Relaxed structures: Y2PtSi3

In Y2PtSi3, one Si atom in 12 was replaced by Zn or Ge. All runs used one cell of 24 atoms, in which the atoms and the lattice relaxed.

Zn substituting for Si in Y2PtSi3 (P6/mmm), 1 in 12, relaxed in r2SCAN:
24
Lattice="0 0 -8.1491 4.0727 -7.0607 0 -4.0727 -7.0607 0" pbc="T T T"
Y -2.021 -10.588 -6.147
Y 2.021 -10.588 -6.147
Y 0 -7.042 -6.133
Y 0 -0.034 -6.105
Si 0 -11.786 -4.075
Pt 0 -9.419 -4.075
Si -2.043 -8.23 -4.075
Si 2.043 -8.23 -4.075
Si -2.042 -5.89 -4.075
Si 2.042 -5.89 -4.075
Pt 0 -4.703 -4.075
Si 0 -2.344 -4.075
Y -2.021 -10.588 -2.002
Y 2.021 -10.588 -2.002
Y 0 -7.042 -2.016
Y 0 -0.034 -2.044
Zn 0 -11.826 0
Pt 0 -9.358 0
Si -2.038 -8.224 0
Si 2.038 -8.224 0
Si -2.053 -5.893 0
Si 2.053 -5.893 0
Pt 0 -4.701 0
Si 0 -2.344 0

Zn substituting for Si in Y2PtSi3 (P6/mmm), 1 in 12, relaxed in PBEsol:
24
Lattice="0 0 -7.9529 4.0636 -7.0486 0 -4.0636 -7.0486 0" pbc="T T T"
Y -2.018 -10.568 -5.997
Y 2.018 -10.568 -5.997
Y 0 -7.032 -5.984
Y 0 -0.037 -5.955
Si 0 -11.769 -3.976
Pt 0 -9.405 -3.976
Si -2.04 -8.216 -3.976
Si 2.04 -8.216 -3.976
Si -2.038 -5.881 -3.976
Si 2.038 -5.881 -3.976
Pt 0 -4.694 -3.976
Si 0 -2.34 -3.976
Y -2.018 -10.568 -1.956
Y 2.018 -10.568 -1.956
Y 0 -7.032 -1.969
Y 0 -0.037 -1.997
Zn 0 -11.806 0
Pt 0 -9.342 0
Si -2.039 -8.206 0
Si 2.039 -8.206 0
Si -2.052 -5.882 0
Si 2.052 -5.882 0
Pt 0 -4.694 0
Si 0 -2.337 0

Zn substituting for Si in Y2PtSi3 (P6/mmm), 1 in 12, relaxed in r2SCAN+SOC:
24
Lattice="0 0 -8.1538 4.0693 -7.0545 0 -4.0693 -7.0545 0" pbc="T T T"
Y -2.019 -10.578 -6.15
Y 2.019 -10.578 -6.15
Y 0 -7.036 -6.137
Y 0 -0.034 -6.108
Si 0 -11.774 -4.077
Pt 0 -9.411 -4.077
Si -2.04 -8.224 -4.077
Si 2.04 -8.224 -4.077
Si -2.04 -5.884 -4.077
Si 2.04 -5.884 -4.077
Pt 0 -4.699 -4.077
Si 0 -2.344 -4.077
Y -2.019 -10.578 -2.004
Y 2.019 -10.578 -2.004
Y 0 -7.036 -2.017
Y 0 -0.034 -2.045
Zn 0 -11.815 0
Pt 0 -9.349 0
Si -2.035 -8.217 0
Si 2.035 -8.217 0
Si -2.05 -5.886 0
Si 2.05 -5.886 0
Pt 0 -4.697 0
Si 0 -2.343 0

Ge substituting for Si in Y2PtSi3 (P6/mmm), 1 in 12, relaxed in r2SCAN:
24
Lattice="0 0 -8.2332 4.0584 -7.0339 0 -4.0584 -7.0339 0" pbc="T T T"
Y 0 -7.037 -6.167
Y -2.027 -3.513 -6.173
Y 2.027 -3.513 -6.173
Y 0 -0.011 -6.163
Si 0 -11.735 -4.117
Pt 0 -9.383 -4.117
Si -2.038 -8.203 -4.117
Si 2.038 -8.203 -4.117
Si -2.039 -5.867 -4.117
Si 2.039 -5.867 -4.117
Pt 0 -4.689 -4.117
Si 0 -2.338 -4.117
Y 0 -7.037 -2.067
Y -2.027 -3.513 -2.06
Y 2.027 -3.513 -2.06
Y 0 -0.011 -2.07
Ge 0 -11.752 0
Pt 0 -9.317 0
Si -2.045 -8.201 0
Si 2.045 -8.201 0
Si -2.001 -5.884 0
Si 2.001 -5.884 0
Pt 0 -4.675 0
Si 0 -2.329 0

Ge substituting for Si in Y2PtSi3 (P6/mmm), 1 in 12, relaxed in PBEsol:
24
Lattice="0 0 -8.0653 4.0469 -7.0154 0 -4.0469 -7.0154 0" pbc="T T T"
Y 0 -7.019 -6.041
Y -2.02 -3.504 -6.047
Y 2.02 -3.504 -6.047
Y 0 -0.011 -6.038
Si 0 -11.703 -4.033
Pt 0 -9.358 -4.033
Si -2.032 -8.181 -4.033
Si 2.032 -8.181 -4.033
Si -2.033 -5.851 -4.033
Si 2.033 -5.851 -4.033
Pt 0 -4.676 -4.033
Si 0 -2.331 -4.033
Y 0 -7.019 -2.025
Y -2.02 -3.504 -2.019
Y 2.02 -3.504 -2.019
Y 0 -0.011 -2.027
Ge 0 -11.719 0
Pt 0 -9.296 0
Si -2.04 -8.18 0
Si 2.04 -8.18 0
Si -1.996 -5.869 0
Si 1.996 -5.869 0
Pt 0 -4.664 0
Si 0 -2.325 0

Ge substituting for Si in Y2PtSi3 (P6/mmm), 1 in 12, relaxed in r2SCAN+SOC:
24
Lattice="0 0 -8.2324 4.0555 -7.0295 0 -4.0555 -7.0295 0" pbc="T T T"
Y 0 -7.033 -6.166
Y -2.025 -3.511 -6.172
Y 2.025 -3.511 -6.172
Y 0 -0.011 -6.162
Si 0 -11.726 -4.116
Pt 0 -9.377 -4.116
Si -2.036 -8.198 -4.116
Si 2.036 -8.198 -4.116
Si -2.037 -5.863 -4.116
Si 2.037 -5.863 -4.116
Pt 0 -4.686 -4.116
Si 0 -2.338 -4.116
Y 0 -7.033 -2.066
Y -2.025 -3.511 -2.06
Y 2.025 -3.511 -2.06
Y 0 -0.011 -2.071
Ge 0 -11.744 0
Pt 0 -9.313 0
Si -2.043 -8.196 0
Si 2.043 -8.196 0
Si -1.998 -5.88 0
Si 1.998 -5.88 0
Pt 0 -4.672 0
Si 0 -2.329 0
